Relaxed point defects in Mg3Al14O24 (Cm)

Each is one defect in a periodic cell, named by the atoms that it adds and removes. Nearby atoms may have rearranged, and its site needn't be the most stable one. Unless it was free, the lattice is the bulk crystal's, which may come from another functional.

Al in place of one O atom (Al29Mg6O47, charge +4, atomic moments summing to 0.3 μB), loosely relaxed in r2SCAN:
82
Lattice="-9.2863 -2.8395 -0.0035 3.3432 -5.6791 -7.2884 -3.3432 -5.6791 7.2884" pbc="T T T"
O -3.692 -6.911 -5.292
O 0.912 -5.663 -5.082
Al -7.126 -7.107 -4.556
Al -2.511 -5.668 -4.598
Al -7.128 -9.939 -4.545
Mg -4.158 -8.522 -4.38
O -5.917 -5.695 -4.049
O -6.035 -8.511 -3.928
O -1.293 -7.026 -3.883
O -1.243 -4.382 -3.949
Al 0.056 -5.64 -3.346
O -7.946 -9.768 -2.856
O -7.922 -7.233 -2.864
O -3.248 -5.731 -2.767
Al -5.042 -5.676 -2.45
Al -6.713 -8.51 -2.169
Al -2.002 -10.026 -2.089
Al -2.001 -7.017 -2.089
Al -2.148 -4.181 -2.024
Mg -8.361 -11.39 -1.842
Mg -8.365 -5.648 -1.802
O -0.881 -5.649 -1.74
O -5.395 -9.819 -1.482
O -1.066 -8.521 -1.509
O -5.389 -7.217 -1.493
O -5.591 -4.312 -1.54
O -0.966 -2.839 -1.411
Al -4.185 -8.518 -0.821
O -2.89 -9.833 -0.366
O -7.294 -8.511 -0.374
O -2.889 -7.206 -0.373
O -7.303 -2.849 -0.373
O -2.697 -4.309 -0.277
O -2.702 -1.371 -0.27
O -7.434 -11.34 -0.148
O -7.415 -5.695 -0.128
Mg -9.241 -8.459 0.011
Mg -9.215 -2.898 -0.019
Al -6.171 -12.825 0.232
Al -6.169 -4.229 0.236
Al -6.298 -9.959 0.298
Al -1.611 -8.522 0.335
Al -6.293 -7.072 0.311
Al -1.691 -2.838 0.333
Al -3.278 -11.37 0.612
Al -3.282 -5.668 0.602
O -5.028 -8.518 0.832
O -5.044 -11.332 0.899
O -5.04 -5.707 0.898
O -9.714 -12.626 1.014
O -9.717 -10.103 1.019
O -5.136 -2.842 0.967
O -9.685 -6.914 1.097
O -9.68 -4.425 1.09
Al -8.347 -11.365 1.481
Al -8.354 -5.671 1.506
O -7.038 -10.082 2.002
O -7.026 -6.956 2.015
O -7.024 -4.451 2.012
O -2.414 -8.529 2.107
O -2.442 -5.698 2.179
O -2.41 -2.831 2.167
Al -4.194 -2.844 2.426
Al -4.201 -8.514 2.482
Al -10.478 -9.922 2.742
Al -5.852 -5.691 2.698
Al -10.479 -7.107 2.755
Mg -7.511 -8.515 3.063
O -9.406 -8.525 3.334
O -4.595 -6.975 3.339
O -9.269 -5.66 3.302
O -4.648 -4.329 3.406
Al -3.278 -5.721 3.939
O -11.298 -9.802 4.389
O -2.037 -4.438 4.4
O -6.593 -5.631 4.536
O -6.45 -8.52 4.599
Al -8.381 -5.688 4.864
Al -9.956 -8.528 5.146
Al -5.494 -7.175 5.265
O -4.234 -5.714 5.544
O -8.941 -7.06 5.757

Al in place of one O atom (Al29Mg6O47, charge -2, atomic moments summing to 0.4 μB), loosely relaxed in r2SCAN:
82
Lattice="-9.2863 -2.8395 -0.0035 3.3432 -5.6791 -7.2884 -3.3432 -5.6791 7.2884" pbc="T T T"
O -3.677 -6.87 -5.372
O 1.192 -5.597 -5.06
O -0.9 -6.567 -4.716
Al -2.484 -5.522 -4.733
Al -1.03 -8.391 -4.649
Al -7.098 -9.927 -4.503
Al -6.963 -7.108 -4.451
Mg -3.938 -8.414 -4.106
O -5.809 -5.703 -3.982
O -5.939 -8.549 -3.849
Al 0.048 -5.537 -3.485
O -3.292 -5.046 -3.147
O 1.299 -6.915 -2.873
O -7.907 -7.244 -2.819
Al -2.325 -7.274 -2.265
Al -4.734 -5.821 -2.35
Al -2.172 -9.887 -2.064
Al -6.755 -8.522 -2.146
O -0.985 -5.617 -1.965
Al -2.205 -4.133 -2.014
Mg 0.739 -8.523 -1.899
Mg -8.35 -5.661 -1.795
O -5.548 -9.869 -1.525
O -5.581 -4.397 -1.508
O -5.596 -7.239 -1.409
O -0.957 -2.8 -1.338
O -1.107 -8.539 -1.232
Al -4.146 -8.5 -0.881
O -7.494 -8.537 -0.42
O -7.324 -2.901 -0.359
O -7.552 -11.377 -0.247
O -2.65 -4.299 -0.216
O -7.472 -5.703 -0.067
Mg -0.165 -5.666 -0.091
O -2.715 -1.385 -0.111
O -2.914 -9.979 -0.047
Mg -9.254 -2.88 0.03
Al -6.212 -12.833 0.234
Al -6.404 -9.967 0.16
Al -6.375 -7.141 0.301
Al -6.161 -4.265 0.283
Al -1.707 -2.848 0.43
Al -1.675 -8.633 0.504
O -3.195 -7.564 0.543
Al -3.311 -5.781 0.495
O -5.189 -11.287 0.644
O -5.26 -8.587 0.742
Al -3.401 -11.478 0.909
O -5.098 -5.711 0.91
O -5.174 -2.869 1.01
O -9.624 -12.637 1.091
O -9.739 -10.109 1.069
O -9.673 -6.946 1.125
O -9.653 -4.453 1.13
Al -8.347 -11.353 1.46
Al -8.348 -5.693 1.576
O -7.116 -10.038 1.819
O -7.051 -6.997 2.061
O -7.044 -4.459 2.097
Al -4.03 -8.375 2.153
O -2.392 -5.684 2.193
O -2.395 -2.848 2.235
O -2.206 -8.598 2.371
Al -5.83 -5.735 2.72
Al -10.425 -9.954 2.801
Al -10.511 -7.134 2.776
O -4.462 -9.88 3.052
Mg -7.415 -8.668 3.157
O -4.528 -6.997 3.242
O -9.272 -5.696 3.335
O -9.367 -8.54 3.384
O -4.608 -4.47 3.375
Al -3.314 -5.714 3.921
O -11.296 -9.774 4.446
O -2.042 -4.45 4.438
O -6.617 -5.714 4.587
O -6.44 -8.35 4.732
Al -8.397 -5.714 4.911
Al -9.943 -8.596 5.178
Al -5.513 -7.076 5.436
O -4.284 -5.673 5.577
O -8.954 -7.131 5.758

Al in place of one Mg atom (Al71Mg14O120, charge +1), loosely relaxed in r2SCAN:
205
Lattice="-9.2863 8.5186 -0.0035 5.9431 8.5186 7.2919 3.3432 11.3582 -7.2884" pbc="T T T"
O -1.828 14.223 -6.288
O -1.71 17.08 -6.348
O 2.935 12.943 -6.188
O -6.347 18.301 -6.19
Al -5.026 17.053 -5.762
O -3.705 15.846 -5.242
O -3.746 18.385 -5.167
O -3.748 21.372 -5.167
O 0.957 11.359 -5.06
O 0.923 14.201 -5.107
O 0.907 17.045 -5.063
Al -0.884 14.207 -4.817
Al -0.868 19.88 -4.826
Al -2.507 11.365 -4.571
Al 2.15 9.932 -4.525
Al 2.149 12.784 -4.525
Al -7.147 15.601 -4.521
Al 2.137 15.638 -4.516
Al -2.507 17.054 -4.547
Mg -4.137 14.215 -4.26
Al -4.138 19.878 -4.247
O 3.344 14.197 -3.99
O -5.94 17.038 -3.989
O -1.232 10.063 -3.931
O 3.361 11.358 -3.937
O -1.232 12.664 -3.929
O -6.054 14.194 -3.927
O -1.25 15.748 -3.924
O 3.231 17.038 -3.92
O -1.264 18.356 -3.913
O -1.265 21.402 -3.912
Al 0.04 11.361 -3.319
Al 0.03 17.041 -3.313
O 1.318 6.936 -2.857
O 1.363 10.116 -2.866
O 1.364 12.602 -2.865
O 1.315 15.778 -2.855
O 1.312 18.302 -2.853
O -3.272 11.365 -2.75
O -3.174 19.878 -2.787
O 1.311 21.461 -2.849
O -3.095 8.527 -2.686
O -3.099 14.2 -2.688
O -3.285 17.045 -2.743
O 6.188 17.034 -2.676
O -3.285 22.707 -2.745
Al -5.064 11.361 -2.41
Al 4.21 14.206 -2.385
Al -5.076 17.024 -2.384
Al 4.213 19.886 -2.387
Al 2.679 11.356 -2.084
Al -6.631 14.187 -2.11
Al 2.66 17.045 -2.106
Al -2.16 7.15 -2.023
Al -2.156 9.899 -2.023
Al -2.161 12.824 -2.022
Al -2.157 15.568 -2.017
Al -2.178 18.486 -2.038
Al -2.177 21.269 -2.039
Al -2.155 24.185 -2.017
Mg 0.948 8.525 -1.793
Mg -8.338 11.359 -1.777
Mg 0.948 14.189 -1.789
Mg 0.916 19.88 -1.784
O -0.94 5.683 -1.744
O -0.923 11.362 -1.748
O -0.941 17.04 -1.746
O -0.941 22.714 -1.746
O -5.594 9.949 -1.525
O 3.697 9.923 -1.497
O -5.613 12.749 -1.497
O 3.7 12.787 -1.5
O -5.606 15.614 -1.499
O 3.683 15.612 -1.501
O 3.684 18.476 -1.502
O -1.027 19.877 -1.454
O 3.683 21.299 -1.498
O -0.96 8.526 -1.406
O -0.963 14.194 -1.405
O -0.96 25.558 -1.398
O 1.939 5.661 -0.332
O -2.727 7.092 -0.255
O -7.334 8.525 -0.348
O -2.723 9.959 -0.256
O 1.948 11.355 -0.338
O -2.73 12.759 -0.255
O -2.725 15.633 -0.258
O 6.568 15.598 -0.25
O 1.944 17.041 -0.341
O -2.749 18.45 -0.281
O -2.748 21.305 -0.281
O 1.939 22.742 -0.331
O -2.732 4.286 -0.249
O 6.571 18.476 -0.246
O 6.567 21.284 -0.244
O 1.857 8.514 -0.095
O -7.423 11.314 -0.061
O 1.862 14.194 -0.095
O 1.855 19.89 -0.098
O 1.866 25.609 -0.055
Mg -0.009 5.686 0.001
Mg 0.001 11.359 0.007
Mg 0.002 17.031 -0.001
Mg -0.006 22.725 -0.001
Al -6.176 7.146 0.234
Al -6.177 9.902 0.236
Al -1.712 2.849 0.336
Al 3.081 7.066 0.283
Al -1.701 8.524 0.336
Al 3.089 9.957 0.285
Al -6.204 12.79 0.28
Al 3.09 12.752 0.282
Al -1.708 14.195 0.34
Al 3.087 15.647 0.277
Al 7.579 17.036 0.343
Al 3.088 18.437 0.272
Al -1.724 19.878 0.328
Al 3.087 21.337 0.275
Al 3.085 24.13 0.283
Al -3.272 5.693 0.623
Al -3.269 11.356 0.623
Al 6.016 14.193 0.617
Al -3.271 17.04 0.609
Al 6.029 19.879 0.63
O -5.052 11.324 0.941
O 4.249 14.197 0.923
O -5.038 17.029 0.921
O 4.256 19.888 0.925
O -5.166 8.523 0.994
O 4.123 11.355 0.994
O -5.178 14.179 1.004
O 4.124 17.042 0.991
O -0.412 4.091 1.101
O -0.414 7.273 1.102
O -0.412 9.772 1.103
O -0.416 12.947 1.101
O -0.415 15.445 1.095
O -0.421 18.632 1.077
O -0.423 21.129 1.079
O -0.407 24.311 1.101
Al 0.916 2.831 1.528
Al 0.938 8.52 1.515
Al 0.937 14.198 1.511
Al 0.934 19.884 1.505
O 2.236 7.268 2.039
O 2.24 9.765 2.036
O 2.241 12.953 2.035
O 2.241 15.444 2.031
O 2.243 18.642 2.029
O 2.243 21.132 2.03
O 2.234 4.036 2.053
O -2.418 8.523 2.181
O -2.437 11.359 2.228
O -2.426 14.2 2.179
O 6.858 14.195 2.219
O -2.433 17.044 2.212
O 6.866 17.038 2.182
O -2.428 19.879 2.168
Al 5.052 11.358 2.474
Al -4.231 14.199 2.475
Al 5.056 17.036 2.468
Al 3.423 8.517 2.728
Al -5.851 11.348 2.741
Al 3.428 14.2 2.724
Al -1.197 7.093 2.777
Al -1.198 9.955 2.779
Al -1.203 12.773 2.775
Al -1.204 15.632 2.765
Al -1.205 18.452 2.758
Al -1.203 21.305 2.764
Mg 1.806 5.666 3.041
Mg 1.803 11.36 3.045
Mg 1.808 17.043 3.035
O -0.002 8.525 3.3
O -0.002 14.202 3.294
O 0.002 19.88 3.284
O 4.688 9.82 3.368
O -0.114 11.367 3.375
O -4.596 12.653 3.365
O 4.691 12.897 3.368
O 4.694 15.5 3.365
O -4.597 15.738 3.368
O -0.112 17.045 3.35
Al -3.314 11.363 3.975
Al 5.966 14.196 3.975
Al -3.318 17.042 3.965
O -2.029 12.625 4.439
O -2.024 15.785 4.431
O -2.025 18.303 4.426
O -2.026 21.454 4.43
O 2.662 8.524 4.55
O 2.663 14.203 4.545
O 2.836 11.364 4.62
Al 0.876 14.205 4.885
Al -0.684 11.37 5.187
Al -0.686 17.044 5.156
Al 3.781 7.056 5.27
Al 3.778 9.989 5.273
Al 3.779 12.74 5.272
O 5.004 8.523 5.541
Mg -2.389 14.21 5.517
O 0.327 12.816 5.797
O 0.347 15.618 5.767
O 4.978 11.365 5.895
Mg 5.942 8.523 7.277

Mg in place of one Al atom (Al69Mg16O120, charge -1), relaxed in r2SCAN:
205
Lattice="-9.2863 8.5186 -0.0035 5.9431 8.5186 7.2919 3.3432 11.3582 -7.2884" pbc="T T T"
Mg 3.341 11.365 -7.283
O -1.693 17.035 -6.369
O 2.984 12.999 -6.304
O -1.832 14.199 -6.3
O -6.359 18.28 -6.196
Al -5.013 17.038 -5.773
O -3.704 15.793 -5.257
O -3.699 18.283 -5.261
O -3.691 21.473 -5.26
O 0.887 14.295 -5.154
O 0.853 11.259 -5.057
O 0.911 17.062 -5.063
Al -0.878 14.208 -4.832
Al -0.889 19.879 -4.824
Al -2.511 11.36 -4.566
Al -2.518 17.041 -4.566
Al 2.137 9.953 -4.505
Mg 2.147 12.773 -4.519
Al -7.145 15.603 -4.521
Al 2.149 15.624 -4.523
Mg -4.141 14.198 -4.249
Mg -4.148 19.879 -4.246
O 3.421 14.301 -4.002
O -5.943 17.008 -3.998
O -1.28 10.043 -3.909
O 3.268 11.251 -3.867
O -1.256 12.666 -3.925
O -6.057 14.189 -3.926
O -1.264 15.741 -3.919
O 3.224 17.065 -3.919
O -1.253 18.342 -3.927
O -1.246 21.418 -3.925
Al 0.036 11.347 -3.313
Al 0.025 17.038 -3.321
O 1.315 6.925 -2.854
O 1.318 15.786 -2.852
O 1.309 18.305 -2.854
O 1.319 21.462 -2.86
O 1.298 10.057 -2.843
O -3.119 8.509 -2.667
O -3.292 11.36 -2.749
O 1.28 12.558 -2.74
O -3.11 14.199 -2.675
O -3.286 17.042 -2.743
O 6.184 17.034 -2.681
O -3.097 19.881 -2.681
O -3.268 22.719 -2.741
Al -5.075 11.361 -2.396
Al 4.217 14.215 -2.401
Al -5.081 17.048 -2.397
Al 4.214 19.879 -2.391
Al 2.65 11.36 -2.115
Al -6.626 14.199 -2.113
Al 2.656 17.038 -2.111
Al -2.167 7.139 -2.016
Al -2.17 9.889 -2.026
Al -2.159 12.822 -2.028
Al -2.163 15.573 -2.027
Al -2.166 18.505 -2.021
Al -2.16 21.254 -2.024
Al -2.162 24.178 -2.024
O -0.94 5.682 -1.751
Mg 0.936 8.498 -1.775
Mg -8.356 11.352 -1.772
Mg 0.946 14.188 -1.79
Mg 0.941 19.884 -1.786
O -0.965 11.344 -1.746
O -0.942 17.044 -1.748
O -0.931 22.715 -1.747
O -5.603 9.949 -1.51
O 3.684 9.92 -1.478
O -5.593 12.775 -1.51
O 3.692 12.803 -1.502
O -5.603 15.633 -1.509
O 3.69 15.619 -1.493
O 3.676 18.474 -1.501
O 3.677 21.286 -1.503
O -0.973 8.51 -1.401
O -0.968 14.204 -1.404
O -0.965 19.879 -1.401
O -0.97 25.551 -1.405
O -2.725 4.279 -0.271
O 1.947 5.684 -0.344
O -7.339 8.517 -0.348
O -2.73 9.948 -0.255
O 1.956 11.351 -0.316
O -2.721 12.764 -0.256
O -2.722 15.638 -0.256
O 6.566 15.596 -0.254
O 1.942 17.045 -0.338
O -2.724 18.442 -0.253
O 6.555 18.463 -0.26
O -2.719 21.314 -0.256
O 1.939 22.716 -0.345
O -2.725 7.079 -0.25
O 6.557 21.27 -0.245
O 1.856 8.512 -0.084
O -7.401 11.375 -0.102
O 1.861 14.206 -0.09
O 1.853 19.881 -0.092
O 1.858 25.553 -0.09
Mg 0.001 5.695 -0.009
Mg 0.009 11.365 -0.023
Mg -0.003 17.038 -0.004
Mg -0.003 22.712 0
Al -1.693 2.838 0.346
Al -6.2 7.125 0.274
Al 3.089 7.074 0.273
Al -1.708 8.519 0.339
Al -6.2 9.918 0.272
Al 3.09 9.965 0.28
Al -6.19 12.807 0.268
Al 3.092 12.754 0.266
Al -1.704 14.199 0.332
Al 3.088 15.649 0.273
Al 7.58 17.037 0.347
Al 3.086 18.435 0.278
Al -1.705 19.877 0.339
Al 3.086 21.323 0.277
Al 3.085 24.111 0.276
Al -3.262 5.671 0.621
Al -3.26 11.357 0.614
Al 6.019 14.196 0.622
Al -3.269 17.038 0.619
Al 6.021 19.862 0.636
O -5.024 11.359 0.919
O 4.25 14.202 0.927
O -5.036 17.033 0.927
O 4.24 19.877 0.92
O -5.159 8.519 0.984
O 4.13 11.361 0.999
O -5.15 14.205 0.98
O 4.122 17.041 0.996
O -0.403 4.128 1.086
O -0.413 7.277 1.098
O -0.409 9.778 1.093
O -0.408 12.948 1.095
O -0.412 15.452 1.099
O -0.414 18.624 1.1
O -0.415 21.125 1.101
O -0.411 24.296 1.094
Al 0.933 2.85 1.511
Al 0.936 8.52 1.517
Al 0.939 14.2 1.51
Al 0.934 19.876 1.516
O 2.267 4.097 2.019
O 2.24 7.268 2.039
O 2.243 9.759 2.039
O 2.242 12.957 2.034
O 2.241 15.447 2.035
O 2.235 18.634 2.036
O 2.236 21.122 2.035
O -2.424 8.53 2.178
O -2.425 11.361 2.218
O -2.42 14.2 2.175
O 6.855 14.188 2.224
O -2.43 17.037 2.222
O 6.862 17.006 2.179
O -2.423 19.873 2.179
Al 5.057 11.356 2.477
Al -4.228 14.198 2.463
Al 5.061 17.04 2.473
Al 3.427 8.513 2.728
Al -5.857 11.361 2.717
Al 3.429 14.201 2.724
Al -1.207 7.096 2.772
Al -1.199 9.953 2.766
Al -1.199 12.769 2.767
Al -1.201 15.629 2.772
Al -1.203 18.446 2.774
Al -1.205 21.303 2.776
Mg 1.793 5.668 3.041
Mg 1.803 11.359 3.031
Mg 1.804 17.04 3.044
O 0 8.528 3.298
O 0.001 14.199 3.295
O -0.004 19.874 3.298
O 4.692 9.815 3.365
O -0.111 11.362 3.365
O -4.586 12.66 3.359
O 4.688 12.896 3.365
O 4.69 15.499 3.366
O -4.592 15.733 3.363
O -0.113 17.037 3.367
Al -3.315 11.362 3.967
Al 5.967 14.193 3.973
Al -3.32 17.037 3.973
O -2.024 12.621 4.429
O -2.028 15.776 4.431
O -2.029 18.297 4.434
O -2.03 21.448 4.436
O 2.659 8.516 4.547
O 2.658 14.197 4.543
O 2.828 11.353 4.607
Al 0.871 14.197 4.896
Al -0.685 11.36 5.178
Al -0.685 17.037 5.181
Al 3.778 7.052 5.273
Al 3.773 9.983 5.282
Al 3.774 12.729 5.267
O 5.002 8.514 5.544
Mg -2.404 14.197 5.506
O 0.336 12.79 5.784
O 0.337 15.603 5.785
O 4.961 11.367 5.863
